Relaxed surfaces of BGa2As3 (P42/mnm)

Miller indices refer to the conventional cell with roughly a = 6.4 Å, c = 11.8 Å. A slab's termination, or an adsorbate's site, needn't be the most stable one. Unless it was free, the lattice is the bulk crystal's, which may come from another functional.

A (101) slab (24 As, 8 B and 16 Ga atoms), relaxed in r2SCAN:
48
Lattice="6.5431 0 0 0 13.1633 0 0 0 23.5777" pbc="T T F"
As 1.254 0.814 6.796
As 2.018 7.396 6.796
As 3.978 2.922 6.879
As 5.837 9.503 6.879
Ga 5.446 1.099 7.369
Ga 4.369 7.681 7.369
B 2.118 2.479 7.53
B 1.153 9.061 7.53
As 1.161 3.857 8.634
As 2.111 10.439 8.634
Ga 5.201 3.826 8.816
Ga 4.614 10.407 8.816
Ga 2.092 6.113 8.939
Ga 1.18 12.695 8.939
As 4.572 6.144 9.292
As 5.243 12.725 9.292
As 2.261 0.602 10.848
As 1.011 7.184 10.848
B 4.372 0.589 10.891
As 5.203 2.496 10.947
Ga 1.116 2.759 10.884
B 5.442 7.171 10.891
As 4.612 9.078 10.947
Ga 2.155 9.34 10.884
As 1.932 4.239 12.63
As 1.34 10.821 12.63
Ga 4.388 3.977 12.693
B 1.101 6.147 12.686
As 5.533 6.133 12.73
Ga 5.427 10.558 12.693
B 2.171 12.728 12.686
As 4.282 12.715 12.73
As 1.301 0.592 14.286
As 1.971 7.174 14.286
Ga 5.363 0.622 14.639
Ga 4.452 7.204 14.639
Ga 1.929 2.91 14.761
Ga 1.342 9.492 14.761
As 4.433 2.878 14.944
As 5.382 9.46 14.944
B 5.39 4.256 16.048
B 4.425 10.838 16.048
Ga 2.174 5.636 16.209
Ga 1.097 12.218 16.209
As 0.706 3.814 16.699
As 2.565 10.395 16.699
As 4.526 5.921 16.782
As 5.289 12.503 16.782
